Relaxed structures from a DFT study of Ni(PF3)4 adsorbed on Ni/Si-terminated NiSi(111) precovered with 13.0 Si per nm²

They can include metastable forms and reference structures, such as a clean host or a free molecule. Learned potentials proposed many of the starting structures, and made any amorphous part.

A slab (F12Ni57P4Si84), relaxed in rev-vdW-DF2 with the first 68 atoms held:
157
Lattice="12.7812 0 0 -2.3901 12.0786 0 0 0 30" pbc="T T F"
Si 12.391 1.375 6
Si 5.402 4.395 6
Si 11.195 7.415 6
Si 4.207 10.434 6
Ni 7.761 0.351 6.214
Ni 0.773 3.371 6.214
Ni 6.566 6.391 6.214
Ni -0.422 9.41 6.214
Si 2.795 2.331 6.349
Si 8.588 5.351 6.349
Si 1.6 8.37 6.349
Si 7.393 11.39 6.349
Si 8.068 2.721 6.425
Si 1.08 5.741 6.425
Si 6.873 8.76 6.425
Si -0.115 11.78 6.425
Ni 10.09 1.681 6.56
Ni 3.102 4.701 6.56
Ni 8.895 7.721 6.56
Ni 1.907 10.74 6.56
Si 5.46 0.657 6.774
Si 11.253 3.677 6.774
Si 4.265 6.697 6.774
Si 10.058 9.716 6.774
Ni 4.741 2.824 7.511
Ni 10.534 5.844 7.511
Ni 3.546 8.863 7.511
Ni 9.339 11.883 7.511
Ni 1.213 1.257 7.78
Ni 7.007 4.277 7.78
Ni 0.018 7.296 7.78
Ni 5.811 10.316 7.78
Si 7.483 0.404 8.517
Si 0.494 3.424 8.517
Si 6.288 6.443 8.517
Si -0.701 9.463 8.517
Ni 8.646 2.4 8.731
Ni 1.658 5.42 8.731
Ni 7.451 8.439 8.731
Ni 0.463 11.459 8.731
Si 10.668 1.36 8.866
Si 3.16 1.75 8.942
Si 3.68 4.379 8.866
Si 8.953 4.77 8.942
Si 9.473 7.399 8.866
Si 1.965 7.789 8.942
Si 2.485 10.419 8.866
Si 7.758 10.809 8.942
Ni 5.182 0.71 9.077
Ni 10.975 3.73 9.077
Ni 3.987 6.749 9.077
Ni 9.78 9.769 9.077
Si 6.345 2.706 9.291
Si -0.643 5.725 9.291
Si 5.15 8.745 9.291
Si -1.838 11.765 9.291
Ni -0.167 1.853 10.028
Ni 5.627 4.873 10.028
Ni -1.362 7.892 10.028
Ni 4.432 10.912 10.028
Ni 9.087 0.286 10.296
Ni 2.099 3.305 10.296
Ni 7.892 6.325 10.296
Ni 0.903 9.345 10.296
Si 8.368 2.453 11.033
Si 1.38 5.472 11.033
Si 7.173 8.492 11.033
Si 0.185 11.512 11.033
Ni 3.725 1.47 11.29
Ni 9.525 4.468 11.253
Ni 2.506 7.506 11.281
Ni 8.328 10.511 11.252
Si 5.75 0.407 11.355
Si 11.541 3.399 11.363
Si 4.504 6.418 11.355
Si 10.326 9.428 11.376
Si 11.044 0.771 11.485
Si 4.047 3.795 11.502
Si 9.855 6.796 11.478
Si 2.852 9.841 11.469
Ni -0.943 5.747 11.619
Ni 4.856 8.786 11.641
Ni -2.121 11.808 11.628
Ni 6.062 2.752 11.664
Si 7.251 4.726 11.744
Si 1.447 1.739 11.8
Si 0.227 7.764 11.828
Si 6.039 10.775 11.754
Ni 7.715 0.859 12.536
Ni 6.457 6.884 12.478
Ni -0.527 9.918 12.513
Ni 0.688 3.935 12.563
Ni 8.741 8.327 12.709
Ni 9.965 2.314 12.79
Ni 2.943 5.344 12.802
Ni 1.772 11.405 12.754
Si 9.175 4.346 13.629
Si 7.971 10.432 13.573
Si 3.37 1.304 13.705
Si 2.182 7.38 13.671
Ni 11.54 0.436 13.938
Si 11.868 2.831 13.89
Si 4.869 5.77 13.878
Ni 3.381 9.431 13.884
Si 3.689 11.821 13.859
Ni 4.531 3.377 13.968
Ni 6.841 4.612 13.972
Ni 10.245 6.478 13.99
Si 5.572 8.386 13.989
Ni 5.69 10.701 14.012
Si -1.483 11.438 13.952
Ni 1.085 1.713 14.05
Si 6.778 2.278 14.075
Si -0.329 5.453 14.056
Ni -0.145 7.813 14.125
Si 10.541 8.863 14.084
Si 7.923 6.761 14.204
Si 9.213 0.782 14.345
Si 1.065 9.885 14.269
Si 2.155 3.876 14.384
Si 9.429 10.715 15.548
Si 7.883 3.942 15.924
Si 9.959 5.147 15.943
Si 3.153 8.284 15.904
Si 6.914 10.063 15.902
Si 12.363 1.407 16.021
Si 4.231 2.228 15.967
Si 1.062 7.096 16.02
Si 4.363 10.436 16.044
Si -0.239 10.818 16.011
Si 6.071 0.705 16.07
Si 2.073 1.14 16.066
Si 11.947 3.882 16.056
Si 5.466 4.409 16.059
Si 5.018 6.806 16.062
Si 9.747 7.496 16.305
Si 7.246 7.746 16.258
Si 8.236 1.639 16.367
Si -0.818 8.514 16.382
Si 1.337 4.761 16.506
F 9.504 9.772 19.042
F 8.999 4.411 19.217
F -0.894 5.83 19.235
F 7.022 5.751 19.241
F 7.272 9.077 19.538
F -0.477 8.106 19.832
P 8.309 5.508 20.123
P 8.721 8.971 20.155
P -1.319 6.871 20.344
Ni 9.441 7.121 20.837
F 7.659 4.53 21.18
F 8.592 10.143 21.207
F -0.328 6.392 21.477
P 9.288 7.125 22.932
F 7.887 7.403 23.601
F 9.665 5.82 23.732
F 10.143 8.156 23.764

A slab (F12Ni57P4Si84), relaxed in rev-vdW-DF2 with the first 68 atoms held:
157
Lattice="12.7812 0 0 -2.3901 12.0786 0 0 0 30" pbc="T T F"
Si 12.391 1.375 6
Si 5.402 4.395 6
Si 11.195 7.415 6
Si 4.207 10.434 6
Ni 7.761 0.351 6.214
Ni 0.773 3.371 6.214
Ni 6.566 6.391 6.214
Ni -0.422 9.41 6.214
Si 2.795 2.331 6.349
Si 8.588 5.351 6.349
Si 1.6 8.37 6.349
Si 7.393 11.39 6.349
Si 8.068 2.721 6.425
Si 1.08 5.741 6.425
Si 6.873 8.76 6.425
Si -0.115 11.78 6.425
Ni 10.09 1.681 6.56
Ni 3.102 4.701 6.56
Ni 8.895 7.721 6.56
Ni 1.907 10.74 6.56
Si 5.46 0.657 6.774
Si 11.253 3.677 6.774
Si 4.265 6.697 6.774
Si 10.058 9.716 6.774
Ni 4.741 2.824 7.511
Ni 10.534 5.844 7.511
Ni 3.546 8.863 7.511
Ni 9.339 11.883 7.511
Ni 1.213 1.257 7.78
Ni 7.007 4.277 7.78
Ni 0.018 7.296 7.78
Ni 5.811 10.316 7.78
Si 7.483 0.404 8.517
Si 0.494 3.424 8.517
Si 6.288 6.443 8.517
Si -0.701 9.463 8.517
Ni 8.646 2.4 8.731
Ni 1.658 5.42 8.731
Ni 7.451 8.439 8.731
Ni 0.463 11.459 8.731
Si 10.668 1.36 8.866
Si 3.16 1.75 8.942
Si 3.68 4.379 8.866
Si 8.953 4.77 8.942
Si 9.473 7.399 8.866
Si 1.965 7.789 8.942
Si 2.485 10.419 8.866
Si 7.758 10.809 8.942
Ni 5.182 0.71 9.077
Ni 10.975 3.73 9.077
Ni 3.987 6.749 9.077
Ni 9.78 9.769 9.077
Si 6.345 2.706 9.291
Si -0.643 5.725 9.291
Si 5.15 8.745 9.291
Si -1.838 11.765 9.291
Ni -0.167 1.853 10.028
Ni 5.627 4.873 10.028
Ni -1.362 7.892 10.028
Ni 4.432 10.912 10.028
Ni 9.087 0.286 10.296
Ni 2.099 3.305 10.296
Ni 7.892 6.325 10.296
Ni 0.903 9.345 10.296
Si 8.368 2.453 11.033
Si 1.38 5.472 11.033
Si 7.173 8.492 11.033
Si 0.185 11.512 11.033
Ni 8.329 10.51 11.248
Ni 3.726 1.47 11.289
Ni 9.523 4.466 11.253
Ni 2.504 7.505 11.283
Si 5.752 0.408 11.356
Si 11.543 3.399 11.363
Si 4.506 6.42 11.357
Si 10.327 9.428 11.378
Si 11.044 0.771 11.488
Si 4.045 3.797 11.501
Si 9.852 6.798 11.474
Si 2.851 9.842 11.469
Ni -0.947 5.747 11.616
Ni 4.855 8.787 11.642
Ni -2.12 11.807 11.629
Ni 6.061 2.753 11.661
Si 7.249 4.728 11.747
Si 1.448 1.739 11.8
Si 0.226 7.766 11.834
Si 6.04 10.775 11.75
Ni 7.721 0.861 12.537
Ni 6.46 6.887 12.484
Ni -0.53 9.919 12.52
Ni 0.693 3.935 12.56
Ni 8.74 8.327 12.708
Ni 9.968 2.316 12.793
Ni 2.942 5.347 12.803
Ni 1.774 11.407 12.754
Si 9.177 4.35 13.63
Si 7.979 10.442 13.564
Si 3.373 1.307 13.703
Si 2.182 7.382 13.675
Ni 11.543 0.438 13.946
Si 11.874 2.831 13.884
Si 4.871 5.77 13.878
Ni 3.382 9.434 13.886
Si 3.694 11.821 13.855
Ni 4.53 3.381 13.96
Ni 6.845 4.61 13.978
Si -0.343 5.468 14.021
Ni 10.242 6.483 13.973
Si 5.56 8.383 13.987
Ni 5.692 10.703 14.005
Si -1.483 11.442 13.957
Ni 1.091 1.716 14.052
Si 6.768 2.284 14.055
Ni -0.144 7.818 14.139
Si 10.536 8.865 14.091
Si 7.92 6.77 14.217
Si 1.068 9.89 14.274
Si 9.214 0.79 14.355
Si 2.155 3.886 14.393
Si 9.429 10.715 15.555
Si 7.894 3.936 15.927
Si 9.966 5.159 15.938
Si 3.159 8.293 15.908
Si 6.921 10.016 15.856
Si 12.367 1.438 16.021
Si 4.237 2.237 15.963
Si 11.972 3.921 16.03
Si 1.079 7.083 16.023
Si 4.372 10.45 16.043
Si -0.239 10.824 16.011
Si 6.089 0.728 16.053
Si 2.077 1.149 16.071
Si 5.474 4.417 16.06
Si 5.027 6.816 16.056
Si 9.778 7.514 16.292
Si 7.278 7.723 16.306
Si 8.266 1.633 16.404
Si -0.786 8.515 16.413
Si 1.371 4.751 16.546
F 8.341 12.018 18.908
F 10.795 3.178 19.097
F 6.332 10.762 19.223
F 5.978 2.694 19.295
F 8.727 4.359 19.26
F 5.935 0.31 19.382
P 7.17 11.883 19.955
P 9.54 3.261 20.056
P 6.563 1.523 20.18
Ni 8.591 1.51 20.704
F 7.918 10.945 20.987
F 10.172 4.218 21.144
F 5.492 1.582 21.342
P 8.716 1.446 22.802
F 10.135 1.493 23.49
F 8.135 0.197 23.57
F 8.017 2.577 23.65

A slab (F12Ni57P4Si84), relaxed in rev-vdW-DF2 with the first 68 atoms held:
157
Lattice="12.7812 0 0 -2.3901 12.0786 0 0 0 30" pbc="T T F"
Si 12.391 1.375 6
Si 5.402 4.395 6
Si 11.195 7.415 6
Si 4.207 10.434 6
Ni 7.761 0.351 6.214
Ni 0.773 3.371 6.214
Ni 6.566 6.391 6.214
Ni -0.422 9.41 6.214
Si 2.795 2.331 6.349
Si 8.588 5.351 6.349
Si 1.6 8.37 6.349
Si 7.393 11.39 6.349
Si 8.068 2.721 6.425
Si 1.08 5.741 6.425
Si 6.873 8.76 6.425
Si -0.115 11.78 6.425
Ni 10.09 1.681 6.56
Ni 3.102 4.701 6.56
Ni 8.895 7.721 6.56
Ni 1.907 10.74 6.56
Si 5.46 0.657 6.774
Si 11.253 3.677 6.774
Si 4.265 6.697 6.774
Si 10.058 9.716 6.774
Ni 4.741 2.824 7.511
Ni 10.534 5.844 7.511
Ni 3.546 8.863 7.511
Ni 9.339 11.883 7.511
Ni 1.213 1.257 7.78
Ni 7.007 4.277 7.78
Ni 0.018 7.296 7.78
Ni 5.811 10.316 7.78
Si 7.483 0.404 8.517
Si 0.494 3.424 8.517
Si 6.288 6.443 8.517
Si -0.701 9.463 8.517
Ni 8.646 2.4 8.731
Ni 1.658 5.42 8.731
Ni 7.451 8.439 8.731
Ni 0.463 11.459 8.731
Si 10.668 1.36 8.866
Si 3.16 1.75 8.942
Si 3.68 4.379 8.866
Si 8.953 4.77 8.942
Si 9.473 7.399 8.866
Si 1.965 7.789 8.942
Si 2.485 10.419 8.866
Si 7.758 10.809 8.942
Ni 5.182 0.71 9.077
Ni 10.975 3.73 9.077
Ni 3.987 6.749 9.077
Ni 9.78 9.769 9.077
Si 6.345 2.706 9.291
Si -0.643 5.725 9.291
Si 5.15 8.745 9.291
Si -1.838 11.765 9.291
Ni -0.167 1.853 10.028
Ni 5.627 4.873 10.028
Ni -1.362 7.892 10.028
Ni 4.432 10.912 10.028
Ni 9.087 0.286 10.296
Ni 2.099 3.305 10.296
Ni 7.892 6.325 10.296
Ni 0.903 9.345 10.296
Si 8.368 2.453 11.033
Si 1.38 5.472 11.033
Si 7.173 8.492 11.033
Si 0.185 11.512 11.033
Ni 3.726 1.47 11.29
Ni 9.524 4.467 11.253
Ni 2.504 7.505 11.281
Ni 8.327 10.512 11.25
Si 5.752 0.408 11.355
Si 11.543 3.399 11.363
Si 4.505 6.419 11.355
Si 10.325 9.428 11.377
Si 11.043 0.773 11.486
Si 4.048 3.795 11.502
Si 9.853 6.798 11.474
Si 2.852 9.841 11.468
Ni -0.946 5.746 11.615
Ni 4.855 8.786 11.64
Ni -2.121 11.807 11.627
Ni 6.063 2.753 11.664
Si 7.251 4.728 11.746
Si 1.448 1.74 11.801
Si 0.226 7.765 11.835
Si 6.038 10.775 11.756
Ni 7.716 0.86 12.536
Ni 6.458 6.887 12.482
Ni -0.529 9.916 12.516
Ni 0.692 3.935 12.562
Ni 8.738 8.328 12.704
Ni 9.968 2.319 12.792
Ni 2.944 5.344 12.801
Ni 1.774 11.406 12.753
Si 9.176 4.349 13.634
Si 7.976 10.435 13.571
Si 3.373 1.307 13.704
Si 2.184 7.383 13.67
Ni 11.542 0.439 13.941
Si 11.873 2.833 13.889
Si 4.871 5.772 13.877
Ni 3.382 9.437 13.883
Si -1.488 11.443 13.943
Si 3.69 11.826 13.863
Ni 4.535 3.38 13.967
Ni 6.845 4.614 13.976
Si -0.341 5.466 14.027
Ni 10.243 6.481 13.966
Si 5.564 8.386 13.987
Ni 5.693 10.704 14.017
Ni 1.089 1.717 14.052
Si 6.786 2.282 14.079
Ni -0.145 7.818 14.142
Si 10.533 8.864 14.087
Si 7.919 6.769 14.212
Si 9.216 0.785 14.345
Si 1.07 9.889 14.272
Si 2.158 3.884 14.39
Si 9.435 10.72 15.552
Si 7.892 3.966 15.937
Si 9.975 5.167 15.94
Si 3.162 8.291 15.901
Si 6.928 10.032 15.882
Si 12.367 1.428 16.022
Si 4.234 2.236 15.966
Si 11.974 3.915 16.041
Si 1.085 7.082 16.016
Si 4.374 10.441 16.049
Si -0.254 10.825 15.992
Si 6.072 0.709 16.074
Si 2.078 1.147 16.069
Si 5.468 4.421 16.058
Si 5.032 6.821 16.055
Si 9.786 7.527 16.27
Si 7.284 7.729 16.3
Si 8.232 1.656 16.355
Si -0.772 8.514 16.429
Si 1.378 4.75 16.539
F 1.624 10.288 18.888
F 9.635 9.882 19.041
F -1.445 11.552 19.214
F -0.483 5.956 19.293
F 2.142 7.991 19.302
F 10.057 6.712 19.608
P 1.334 9.172 19.97
P -1.967 10.291 20.009
P -1.295 6.909 20.254
Ni -0.61 8.844 20.692
F 2.435 9.612 21.017
F 9.95 11.059 21.085
F 11.315 5.9 21.458
P -0.522 9.012 22.785
F -0.075 10.381 23.428
F 0.438 8.058 23.595
F 10.947 8.783 23.63

A slab (F12Ni57P4Si84), relaxed in rev-vdW-DF2 with the first 68 atoms held:
157
Lattice="12.7812 0 0 -2.3901 12.0786 0 0 0 30" pbc="T T F"
Si 12.391 1.375 6
Si 5.402 4.395 6
Si 11.195 7.415 6
Si 4.207 10.434 6
Ni 7.761 0.351 6.214
Ni 0.773 3.371 6.214
Ni 6.566 6.391 6.214
Ni -0.422 9.41 6.214
Si 2.795 2.331 6.349
Si 8.588 5.351 6.349
Si 1.6 8.37 6.349
Si 7.393 11.39 6.349
Si 8.068 2.721 6.425
Si 1.08 5.741 6.425
Si 6.873 8.76 6.425
Si -0.115 11.78 6.425
Ni 10.09 1.681 6.56
Ni 3.102 4.701 6.56
Ni 8.895 7.721 6.56
Ni 1.907 10.74 6.56
Si 5.46 0.657 6.774
Si 11.253 3.677 6.774
Si 4.265 6.697 6.774
Si 10.058 9.716 6.774
Ni 4.741 2.824 7.511
Ni 10.534 5.844 7.511
Ni 3.546 8.863 7.511
Ni 9.339 11.883 7.511
Ni 1.213 1.257 7.78
Ni 7.007 4.277 7.78
Ni 0.018 7.296 7.78
Ni 5.811 10.316 7.78
Si 7.483 0.404 8.517
Si 0.494 3.424 8.517
Si 6.288 6.443 8.517
Si -0.701 9.463 8.517
Ni 8.646 2.4 8.731
Ni 1.658 5.42 8.731
Ni 7.451 8.439 8.731
Ni 0.463 11.459 8.731
Si 10.668 1.36 8.866
Si 3.16 1.75 8.942
Si 3.68 4.379 8.866
Si 8.953 4.77 8.942
Si 9.473 7.399 8.866
Si 1.965 7.789 8.942
Si 2.485 10.419 8.866
Si 7.758 10.809 8.942
Ni 5.182 0.71 9.077
Ni 10.975 3.73 9.077
Ni 3.987 6.749 9.077
Ni 9.78 9.769 9.077
Si 6.345 2.706 9.291
Si -0.643 5.725 9.291
Si 5.15 8.745 9.291
Si -1.838 11.765 9.291
Ni -0.167 1.853 10.028
Ni 5.627 4.873 10.028
Ni -1.362 7.892 10.028
Ni 4.432 10.912 10.028
Ni 9.087 0.286 10.296
Ni 2.099 3.305 10.296
Ni 7.892 6.325 10.296
Ni 0.903 9.345 10.296
Si 8.368 2.453 11.033
Si 1.38 5.472 11.033
Si 7.173 8.492 11.033
Si 0.185 11.512 11.033
Ni 3.726 1.47 11.29
Ni 9.524 4.467 11.253
Ni 2.504 7.505 11.281
Ni 8.327 10.512 11.25
Si 5.752 0.408 11.355
Si 11.543 3.399 11.363
Si 4.505 6.419 11.356
Si 10.325 9.428 11.377
Si 11.043 0.773 11.486
Si 4.048 3.795 11.502
Si 9.853 6.798 11.474
Si 2.852 9.841 11.469
Ni -0.946 5.746 11.615
Ni 4.855 8.786 11.64
Ni -2.121 11.807 11.627
Ni 6.063 2.753 11.664
Si 7.25 4.728 11.746
Si 1.448 1.74 11.801
Si 0.226 7.764 11.835
Si 6.038 10.775 11.756
Ni 7.716 0.86 12.536
Ni 6.458 6.887 12.482
Ni -0.529 9.916 12.516
Ni 0.692 3.935 12.562
Ni 8.738 8.328 12.704
Ni 9.967 2.319 12.792
Ni 2.944 5.344 12.801
Ni 1.774 11.406 12.753
Si 9.176 4.348 13.634
Si 7.976 10.435 13.571
Si 3.373 1.307 13.704
Si 2.184 7.383 13.67
Ni 11.542 0.439 13.941
Si 11.873 2.833 13.889
Si 4.87 5.772 13.877
Ni 3.382 9.437 13.884
Si -1.488 11.443 13.944
Si 3.69 11.826 13.862
Ni 4.535 3.38 13.967
Ni 6.844 4.614 13.976
Si -0.341 5.465 14.027
Ni 10.242 6.481 13.965
Si 5.565 8.386 13.988
Ni 5.692 10.704 14.017
Ni 1.089 1.716 14.052
Si 6.786 2.282 14.079
Ni -0.146 7.817 14.142
Si 10.533 8.864 14.086
Si 7.919 6.769 14.212
Si 9.216 0.785 14.345
Si 1.07 9.888 14.272
Si 2.157 3.884 14.39
Si 9.434 10.719 15.551
Si 7.891 3.966 15.937
Si 9.975 5.167 15.939
Si 3.161 8.291 15.903
Si 6.928 10.033 15.883
Si 12.367 1.428 16.022
Si 4.234 2.236 15.966
Si 11.973 3.915 16.041
Si 1.084 7.083 16.017
Si 4.373 10.441 16.049
Si -0.253 10.825 15.993
Si 6.072 0.709 16.074
Si 2.078 1.147 16.069
Si 5.468 4.42 16.059
Si 5.031 6.82 16.055
Si 9.784 7.526 16.269
Si 7.282 7.729 16.299
Si 8.232 1.656 16.355
Si -0.775 8.514 16.427
Si 1.376 4.75 16.539
F 1.598 10.249 18.914
F 9.598 9.883 19.032
F -1.464 11.534 19.21
F -0.568 5.942 19.264
F 2.088 7.944 19.316
F 9.98 6.708 19.609
P 1.288 9.129 19.986
P -2.002 10.279 20.003
P 11.416 6.89 20.242
Ni -0.664 8.816 20.691
F 2.385 9.549 21.045
F 9.919 11.057 21.076
F 11.251 5.869 21.438
P -0.594 8.978 22.786
F -0.146 10.344 23.436
F 0.355 8.018 23.601
F 10.868 8.753 23.619
